Relaxed structures from a DFT study of an O vacancy holding one H in amorphous In-Zn oxide (In:Zn = 1:1)

They can include metastable forms and reference structures, such as a clean host or a free molecule. Learned potentials proposed many of the starting structures, and made any amorphous part.

A periodic cell (HIn36O89Zn36, charge +1), relaxed in r2SCAN:
162
Lattice="12.8171 0 0 0 12.8171 0 0 0 12.8171" pbc="T T T"
O 6.66 0.54 0.004
O 12.779 1.138 0.094
Zn 6.749 7.414 0.089
In 1.91 2.144 0.215
O 1.289 6.001 0.165
O 11.24 6.13 0.264
O 12.637 8.982 0.368
O 4.444 10.472 0.448
In 7.983 2.181 0.544
O 4.009 2.537 0.565
O 9.78 3.319 0.644
O 7.347 9.177 0.796
Zn 11.264 10.197 0.905
In 5.454 4.382 1.005
Zn 0.029 7.165 1.014
O 1.033 11.358 0.969
In 6.371 11.393 0.954
O 6.711 5.98 1.295
O 2.688 7.967 1.283
In 3.086 11.914 1.264
Zn 2.485 4.925 1.372
Zn 9.543 12.592 1.49
O 1.127 3.588 1.658
In 9.964 5.058 1.655
Zn 1.241 9.466 1.705
O 11.271 11.915 1.937
O 2.308 0.903 2.096
O 6.396 2.735 2.094
In 4.2 9.002 2.056
In 0.265 0.211 2.164
O 8.134 11.388 2.167
O 4.973 12.485 2.29
O 9.219 6.969 2.428
In 4.446 1.751 2.451
O 4.009 4.699 2.565
In 8.388 9.207 2.564
O 10.521 9.384 2.646
O 8.819 1.339 2.785
O 2.709 10.311 2.808
O 0.25 7.875 2.891
Zn 7.498 6.056 3.038
O 5.798 9.646 3.115
O 8.574 4.416 3.323
O 11.421 5.095 3.273
In 11.085 7.45 3.4
O 12.276 1.651 3.53
In 0.275 3.72 3.518
Zn 7.581 2.734 3.636
In 11.307 10.948 3.844
Zn 8.156 12.576 3.775
Zn 5.161 11.387 3.928
Zn 10.381 1.533 4.003
Zn 1.658 7.481 4.139
O 0.41 11.789 4.075
O 4.115 2.1 4.391
In 4.069 5.55 4.398
O 1.792 5.487 4.511
O 6.218 6.417 4.458
O 3.647 7.644 4.488
Zn 5.964 8.327 4.543
O 8.12 8.916 4.608
Zn 2.029 10.747 4.599
O 9.989 12.418 4.624
In 9.886 4.914 4.91
O 6.754 12.044 4.912
Zn 0.16 0.646 5.191
Zn 3.463 0.584 5.274
O 10.47 6.876 5.273
O 3.769 11.507 5.279
O 10.201 2.89 5.446
O 7.024 2.105 5.455
O 0.293 3.335 5.571
O 1.472 9.059 5.603
O 11.186 9.888 5.614
Zn 7.345 10.392 5.704
Zn 5.202 2.727 5.842
O 1.785 0.691 6.088
O 5.65 9.409 6.132
O 4.872 4.61 6.189
In 9.521 8.483 6.271
O 8.326 4.827 6.367
In 1.181 4.969 6.489
In 6.676 5.997 6.513
In 3.327 8.248 6.536
Zn 6.973 0.288 6.584
In 10.268 11.944 6.695
O 11.829 0.542 6.836
In 8.476 2.81 6.827
In 12.709 9.396 7.003
O 8.795 10.447 6.996
Zn 4.691 11.092 6.997
In 11.733 2.698 7.055
O 4.349 1.518 7.206
O 8.825 0.632 7.271
O 2.305 6.529 7.35
O 5.006 6.96 7.449
O 7.866 7.606 7.381
O 11.093 8.18 7.749
In 2.299 1.651 7.791
O 12.329 4.838 7.837
Zn 6.05 8.658 7.828
O 3.564 9.797 7.892
O 6.247 11.819 7.857
O 2.302 3.824 8.005
In 3.982 5.163 8.134
O 11.627 10.985 8.209
O 10.082 3.002 8.299
O 0.329 2.015 8.621
O 7.208 2.481 8.601
O 1.004 8.848 8.734
Zn 7.813 10.944 8.681
Zn 5.337 1.892 8.787
In 11.717 6.616 8.95
O 2.086 12.654 9.013
In 12.626 12.734 9.016
Zn 1.835 7.138 9.213
In 9.114 1.361 9.308
Zn 10.715 9.577 9.259
In 8.206 7.358 9.482
In 2.302 10.38 9.479
In 0.701 3.842 9.602
O 4.836 3.753 9.56
O 6.776 5.816 9.614
O 8.821 9.484 9.641
O 6.165 8.694 9.689
O 9.908 6.02 9.835
Zn 10.133 4.123 9.928
O 3.443 6.306 10.041
O 8.413 12.342 10.015
O 0.526 5.954 10.13
In 7.002 3.868 10.237
Zn 5.304 6.977 10.19
O 11.037 0.663 10.277
O 5.12 0.823 10.416
O 11.404 8.217 10.531
Zn 3.421 12.708 10.478
O 0.442 11.128 10.575
O 8.886 2.887 10.8
Zn 6.761 12.667 10.926
O 11.807 3.751 11.01
Zn 3.603 4.21 10.996
In 4.855 9.88 11.086
O 1.957 3.25 11.193
O 2.054 8.801 11.323
Zn 12.816 9.28 11.251
Zn 9.98 12.189 11.294
O 6.645 10.859 11.638
Zn 10.281 7.038 11.675
O 8.375 7.503 11.653
In 8.337 9.617 11.722
Zn 12.7 5.183 11.987
O 5.018 7.881 11.991
Zn 5.206 1.741 12.144
In 11.028 2.126 12.124
H 2.249 9.386 12.072
Zn 0.752 12.267 12.072
O 2.64 0.199 12.186
O 6.485 3.338 12.192
In 3.035 7.033 12.222
O 10.067 10.588 12.27
O 3.9 5.17 12.635
O 9.521 0.747 12.679

A periodic cell (HIn36O89Zn36, charge +1), relaxed in HSE06:
162
Lattice="12.8171 0 0 0 12.8171 0 0 0 12.8171" pbc="T T T"
O 12.799 1.134 0.122
Zn 6.773 7.427 0.09
In 1.916 2.145 0.245
O 1.293 6.009 0.192
In 7.994 2.266 0.323
O 11.242 6.125 0.264
O 12.627 8.999 0.392
O 4.48 10.559 0.402
O 4.005 2.534 0.58
O 9.787 3.341 0.611
O 7.361 9.202 0.791
Zn 11.228 10.211 0.909
In 6.41 11.481 0.9
In 5.452 4.403 1.014
Zn 0.015 7.172 1.025
O 1.057 11.362 0.978
O 6.697 5.997 1.298
O 2.72 8.006 1.268
In 3.096 11.942 1.262
Zn 2.483 4.918 1.395
Zn 9.563 12.7 1.554
O 1.135 3.575 1.696
In 9.982 5.049 1.671
Zn 1.268 9.467 1.692
In 4.257 9.075 1.915
O 6.437 2.739 2.018
O 11.273 11.922 1.957
O 2.311 0.895 2.102
O 8.128 11.428 2.144
In 0.281 0.184 2.187
O 5.007 12.495 2.263
In 4.509 1.75 2.431
O 9.245 6.95 2.41
O 4.022 4.729 2.578
In 8.359 9.254 2.572
O 10.5 9.395 2.642
O 2.762 10.32 2.778
O 8.878 1.325 2.872
O 0.229 7.85 2.912
Zn 7.503 6.078 3.037
O 5.788 9.602 3.114
O 8.578 4.431 3.323
O 11.414 5.045 3.281
In 11.054 7.473 3.405
In 0.239 3.674 3.529
O 12.291 1.616 3.551
Zn 7.615 2.724 3.573
Zn 8.184 12.559 3.803
In 11.312 10.924 3.852
Zn 5.189 11.38 3.903
Zn 10.409 1.512 4.086
O 0.418 11.749 4.078
Zn 1.635 7.472 4.183
O 4.172 2.08 4.357
In 4.051 5.53 4.424
O 6.206 6.428 4.455
O 1.812 5.498 4.568
O 3.652 7.618 4.6
Zn 5.689 8.295 4.55
O 8.218 8.923 4.589
Zn 2.068 10.719 4.577
O 10.021 12.378 4.661
In 9.878 4.907 4.908
O 6.777 12.007 4.917
Zn 0.157 0.591 5.212
Zn 3.474 0.598 5.27
O 10.47 6.856 5.265
O 3.791 11.519 5.253
O 7.048 2.099 5.439
O 10.205 2.903 5.487
O 0.256 3.354 5.58
O 1.468 9.048 5.611
O 11.213 9.845 5.607
Zn 7.372 10.325 5.662
Zn 5.226 2.721 5.825
O 1.793 0.74 6.061
O 5.687 9.408 6.138
O 4.867 4.602 6.188
In 9.536 8.467 6.267
O 8.306 4.822 6.354
In 1.167 4.949 6.511
In 6.675 6.011 6.482
Zn 7.005 0.263 6.573
In 3.255 8.218 6.616
In 10.272 11.935 6.718
In 8.466 2.815 6.826
O 11.826 0.54 6.855
In 12.702 9.381 7.007
O 8.814 10.438 6.992
Zn 4.72 11.069 6.965
In 11.72 2.696 7.081
O 4.319 1.542 7.193
O 8.843 0.637 7.28
O 2.284 6.497 7.398
O 7.877 7.587 7.387
O 5 6.932 7.455
O 11.104 8.15 7.747
In 2.277 1.65 7.78
Zn 6.043 8.622 7.825
O 12.323 4.823 7.856
O 3.573 9.799 7.883
O 6.249 11.829 7.866
O 2.284 3.813 8.018
In 3.968 5.152 8.124
O 11.632 10.977 8.208
O 10.063 3.005 8.325
O 0.32 2.01 8.63
O 7.192 2.489 8.582
O 1.044 8.849 8.693
Zn 7.83 10.95 8.662
Zn 5.317 1.898 8.764
In 11.689 6.585 8.956
O 2.059 12.654 8.998
In 12.616 12.724 9.028
In 9.11 1.371 9.307
Zn 1.81 7.12 9.259
Zn 10.709 9.55 9.251
O 4.81 3.766 9.544
In 8.197 7.358 9.488
In 2.31 10.371 9.473
In 0.687 3.823 9.617
O 8.813 9.474 9.637
O 6.772 5.838 9.66
O 6.147 8.691 9.691
O 9.893 6.007 9.847
Zn 10.109 4.102 9.983
O 8.412 12.363 10.004
O 0.494 5.928 10.136
O 3.436 6.291 10.064
In 6.951 3.883 10.188
Zn 5.286 6.987 10.208
O 11.038 0.672 10.283
O 5.084 0.839 10.394
O 11.419 8.204 10.521
Zn 3.388 12.725 10.467
O 0.452 11.128 10.579
O 8.796 2.878 10.814
Zn 6.719 12.665 10.852
O 11.798 3.731 11.03
Zn 3.574 4.242 10.994
In 4.864 9.888 11.061
O 1.935 3.265 11.222
O 2.03 8.754 11.31
Zn 12.805 9.284 11.277
Zn 9.952 12.213 11.307
O 8.381 7.528 11.648
O 6.653 10.87 11.613
Zn 10.282 7.042 11.676
In 8.34 9.63 11.714
Zn 12.703 5.191 11.997
O 5.004 7.915 12.018
H 2.252 9.357 12.03
Zn 5.185 1.763 12.123
O 6.424 3.39 12.141
Zn 0.774 12.26 12.083
O 2.643 0.219 12.19
In 11.086 2.107 12.157
In 3.036 7.027 12.244
O 10.083 10.578 12.224
O 6.684 0.588 12.741
O 9.547 0.776 12.689
O 3.896 5.173 12.652

A periodic cell (HIn36O89Zn36, charge +1), relaxed in r2SCAN:
162
Lattice="12.8171 0 0 0 12.8171 0 0 0 12.8171" pbc="T T T"
O 6.656 0.504 0.03
O 12.782 1.194 0.131
O 1.293 6.061 0.121
Zn 6.943 7.301 0.152
In 1.923 2.164 0.313
O 11.239 6.137 0.271
O 12.581 9.019 0.362
O 4.46 10.411 0.486
In 7.992 2.163 0.582
O 4.026 2.547 0.59
O 9.784 3.308 0.654
O 7.407 9.153 0.779
O 1.019 11.396 0.946
In 5.446 4.406 0.971
Zn 0.027 7.193 1.004
Zn 11.186 10.207 0.994
In 6.368 11.359 0.961
O 6.973 5.771 1.236
O 2.658 8.01 1.218
In 3.084 11.892 1.212
Zn 2.493 5.033 1.37
Zn 9.535 12.627 1.525
In 9.887 5.079 1.625
Zn 1.266 9.501 1.582
O 1.164 3.654 1.658
O 11.256 11.925 1.968
O 2.324 0.88 2.103
O 6.4 2.748 2.088
In 0.268 0.208 2.179
In 4.143 8.947 2.163
O 8.129 11.38 2.168
O 4.956 12.44 2.278
In 4.512 1.698 2.426
O 9.205 7.005 2.428
O 4.056 4.904 2.508
In 8.371 9.205 2.596
O 10.505 9.4 2.714
O 8.791 1.341 2.762
O 2.688 10.332 2.799
O 0.248 7.881 2.868
Zn 7.506 6.041 3.062
O 5.789 9.654 3.114
O 11.399 5.12 3.226
O 8.605 4.427 3.354
In 11.093 7.425 3.375
O 12.267 1.644 3.532
In 0.214 3.702 3.474
Zn 7.591 2.771 3.629
Zn 8.079 12.595 3.77
In 11.274 10.986 3.889
Zn 5.082 11.372 3.939
Zn 10.365 1.525 3.999
O 0.409 11.775 4.086
Zn 1.648 7.514 4.15
O 4.147 2.108 4.335
In 4.079 5.6 4.4
O 6.238 6.432 4.446
O 3.709 7.729 4.406
O 1.863 5.563 4.532
Zn 5.943 8.337 4.565
O 8.065 8.92 4.627
Zn 2.01 10.703 4.604
O 9.903 12.436 4.6
In 9.94 4.92 4.926
O 6.669 12.063 4.906
Zn 0.153 0.536 5.243
Zn 3.459 0.598 5.221
O 10.466 6.916 5.264
O 3.706 11.522 5.324
O 7.046 2.114 5.417
O 10.192 2.88 5.423
O 0.144 3.562 5.525
O 1.507 9.005 5.582
O 11.156 10.053 5.723
Zn 7.222 10.396 5.694
Zn 5.233 2.742 5.77
O 1.79 1.093 5.916
O 4.915 4.609 6.136
O 5.548 9.383 6.191
In 9.501 8.521 6.276
O 8.377 4.828 6.382
In 1.181 5.057 6.492
In 6.73 5.996 6.488
In 3.397 8.271 6.531
Zn 6.865 0.308 6.588
In 10.104 11.954 6.683
O 11.734 0.544 6.757
In 8.49 2.798 6.811
In 11.761 2.697 7.009
In 12.764 9.516 6.989
O 8.64 10.427 6.964
O 4.43 1.518 7.134
Zn 4.6 11.084 7.081
O 8.72 0.647 7.268
O 2.44 6.515 7.331
O 5.072 6.934 7.415
O 7.866 7.607 7.396
In 2.367 1.759 7.713
O 11.057 8.297 7.736
O 12.388 4.889 7.901
Zn 6.055 8.625 7.9
O 0.875 11.223 7.86
O 6.165 11.845 7.889
O 2.312 3.859 7.975
O 3.52 9.764 8.015
In 4.062 5.133 8.079
O 10.127 2.971 8.264
O 0.367 1.929 8.57
O 7.252 2.476 8.602
O 10.849 11.313 8.562
Zn 5.393 1.862 8.748
O 0.793 8.41 8.686
Zn 7.781 10.994 8.681
In 12.422 12.652 8.837
In 11.924 6.804 8.96
H 2.614 0.411 9.084
Zn 10.543 9.574 9.22
In 9.129 1.351 9.306
Zn 2.012 7.024 9.255
In 1.918 10.113 9.347
O 4.894 3.731 9.503
In 8.303 7.284 9.461
In 0.723 3.791 9.582
O 6.879 5.766 9.614
O 8.649 9.436 9.627
Zn 10.239 4.153 9.838
O 10.072 6.056 9.791
O 6.024 8.62 9.765
O 3.556 6.157 10.05
O 8.331 12.37 10.055
In 7.064 3.822 10.24
O 0.639 5.88 10.183
O 11.037 0.741 10.32
Zn 5.401 6.832 10.276
O 5.087 0.929 10.442
Zn 3.092 1.028 10.514
O 11.351 8.299 10.533
O 0.422 11.194 10.591
O 8.982 2.935 10.765
Zn 3.656 4.214 10.95
O 2.882 9.002 10.914
Zn 6.636 12.633 10.914
O 2.2 2.873 10.991
O 11.896 3.73 11.011
Zn 9.961 12.198 11.246
In 4.887 9.555 11.331
Zn 12.347 9.664 11.382
Zn 10.329 7.025 11.648
O 8.437 7.486 11.636
O 6.566 10.811 11.62
In 8.339 9.616 11.701
Zn 12.676 5.239 11.962
In 11.002 2.135 12.094
O 10.193 10.525 12.145
Zn 0.746 12.355 12.066
O 2.624 0.236 12.171
Zn 5.264 1.758 12.19
O 6.522 3.327 12.193
In 3.034 7.109 12.159
O 5.16 7.614 12.157
O 3.833 5.145 12.61
O 9.512 0.721 12.684

A periodic cell (HIn36O89Zn36, charge +1), relaxed in HSE06:
162
Lattice="12.8171 0 0 0 12.8171 0 0 0 12.8171" pbc="T T T"
O 6.677 0.526 0.014
O 12.779 1.2 0.14
O 1.314 6.07 0.111
Zn 6.949 7.315 0.142
In 1.915 2.163 0.333
O 11.255 6.133 0.266
O 12.572 9.028 0.381
O 4.47 10.477 0.442
In 8.001 2.189 0.562
O 4.02 2.542 0.601
O 9.786 3.324 0.638
O 7.419 9.167 0.782
O 1.03 11.409 0.946
In 6.383 11.406 0.93
In 5.444 4.412 0.99
Zn 0.041 7.192 1.005
Zn 11.155 10.203 0.998
O 2.675 8.032 1.196
In 3.081 11.924 1.21
O 6.902 5.819 1.261
Zn 2.498 5.021 1.369
Zn 9.544 12.652 1.533
In 9.94 5.064 1.643
Zn 1.279 9.514 1.563
O 1.165 3.649 1.681
In 4.177 9.015 2.032
O 11.255 11.92 1.978
O 2.31 0.883 2.106
O 6.408 2.746 2.073
In 0.264 0.198 2.18
O 8.118 11.394 2.153
O 4.961 12.452 2.257
In 4.522 1.705 2.425
O 9.239 6.98 2.403
O 4.048 4.872 2.533
In 8.356 9.228 2.599
O 10.487 9.405 2.727
O 8.806 1.344 2.775
O 2.714 10.335 2.769
O 0.231 7.843 2.88
Zn 7.523 6.048 3.055
O 5.765 9.625 3.103
O 8.615 4.429 3.345
O 11.407 5.087 3.251
In 11.079 7.432 3.377
O 12.274 1.629 3.534
In 0.213 3.679 3.493
Zn 7.601 2.771 3.619
Zn 8.095 12.587 3.769
In 11.275 10.982 3.894
Zn 5.098 11.371 3.917
Zn 10.373 1.522 4.021
O 0.408 11.756 4.076
Zn 1.635 7.499 4.178
O 4.173 2.072 4.331
In 4.064 5.58 4.412
O 6.24 6.426 4.444
O 3.706 7.682 4.505
O 1.852 5.549 4.56
Zn 5.822 8.312 4.552
O 8.076 8.909 4.609
Zn 2.03 10.686 4.584
O 9.915 12.426 4.609
In 9.92 4.923 4.923
O 6.687 12.039 4.898
Zn 0.164 0.519 5.243
Zn 3.47 0.589 5.248
O 10.443 6.913 5.249
O 3.725 11.51 5.302
O 7.057 2.116 5.418
O 10.198 2.897 5.43
O 0.191 3.502 5.542
O 1.499 8.999 5.585
O 11.162 10.05 5.722
Zn 7.218 10.355 5.678
Zn 5.237 2.735 5.77
O 1.798 1.022 5.957
O 4.9 4.604 6.131
O 5.554 9.358 6.199
In 9.498 8.519 6.268
O 8.354 4.818 6.365
In 1.184 5.029 6.502
In 6.727 5.999 6.462
Zn 6.888 0.286 6.576
In 3.374 8.242 6.569
In 10.103 11.952 6.684
O 11.731 0.54 6.754
In 8.489 2.8 6.81
O 8.646 10.421 6.949
In 11.757 2.685 7.006
In 12.763 9.505 6.978
O 4.414 1.546 7.148
Zn 4.606 11.048 7.066
O 8.731 0.655 7.27
O 2.449 6.483 7.347
O 5.091 6.895 7.447
O 7.882 7.583 7.403
In 2.354 1.762 7.717
O 11.06 8.293 7.721
O 12.391 4.899 7.884
Zn 6.081 8.588 7.894
O 0.837 11.198 7.882
O 6.167 11.83 7.872
O 2.307 3.85 7.995
O 3.487 9.757 8
In 4.062 5.117 8.078
O 10.129 2.974 8.254
O 0.354 1.927 8.569
O 7.254 2.496 8.602
O 10.822 11.327 8.568
O 0.794 8.392 8.668
Zn 7.799 11.007 8.67
Zn 5.391 1.889 8.753
In 12.402 12.645 8.831
In 11.917 6.807 8.949
H 2.602 0.44 9.088
Zn 10.532 9.57 9.202
In 9.13 1.367 9.302
Zn 1.993 6.989 9.255
In 1.898 10.093 9.342
O 4.898 3.759 9.511
In 8.318 7.276 9.469
In 0.707 3.779 9.58
O 8.64 9.426 9.627
O 6.9 5.784 9.694
Zn 10.246 4.151 9.838
O 10.081 6.061 9.786
O 6.001 8.641 9.758
O 8.323 12.398 10.044
O 3.548 6.168 10.073
In 7.064 3.831 10.244
O 0.614 5.861 10.169
O 11.03 0.751 10.317
Zn 5.394 6.853 10.271
O 5.081 0.956 10.448
Zn 3.091 1.064 10.532
O 11.359 8.308 10.521
O 0.422 11.19 10.597
O 8.971 2.946 10.75
O 2.885 9.026 10.91
Zn 6.625 12.643 10.9
O 2.185 2.898 11.009
O 11.898 3.719 11.014
Zn 3.641 4.234 10.957
Zn 9.94 12.217 11.246
In 4.886 9.573 11.306
Zn 12.351 9.659 11.395
Zn 10.34 7.036 11.647
O 8.451 7.506 11.638
O 6.571 10.818 11.613
In 8.334 9.62 11.696
Zn 12.684 5.243 11.957
In 11.012 2.132 12.095
O 10.166 10.539 12.149
Zn 0.755 12.359 12.066
O 2.618 0.258 12.182
Zn 5.28 1.78 12.2
O 6.53 3.348 12.199
In 3.051 7.111 12.158
O 5.151 7.66 12.167
O 3.852 5.156 12.625
O 9.518 0.746 12.69
